Relaxed point defects in Y4Ni2Co2Sn (Immm)

Each is one defect in a periodic cell, named by the atoms that it adds and removes. Nearby atoms may have rearranged, and its site needn't be the most stable one. Unless it was free, the lattice is the bulk crystal's, which may come from another functional.

One interstitial H atom (Co4HNi4Sn2Y8, net moment 0.2 μB), relaxed in r2SCAN with the lattice free:
19
Lattice="-3.7658 0.0024 -3.8964 -3.7619 -0.002 3.8926 -5.6435 12.799 5.8303" pbc="T T T"
Y -5.636 1.877 -1.93
Sn -3.769 -0.001 0.03
Ni -7.526 2.751 -0.003
Ni -3.767 2.792 0.022
Y -5.67 5.104 0.043
H -7.53 5.615 1.363
Sn -9.406 12.796 1.946
Y -5.657 1.876 1.97
Co -7.529 4.117 1.978
Co -3.762 4.168 1.972
Y -7.528 7.746 1.97
Ni -9.408 10.025 1.953
Y -5.621 5.1 3.936
Co -9.414 8.634 3.906
Co -5.639 8.632 3.908
Y -11.286 10.907 3.897
Y -7.531 10.907 3.908
Y -7.525 7.693 5.846
Ni -9.409 10.023 5.855
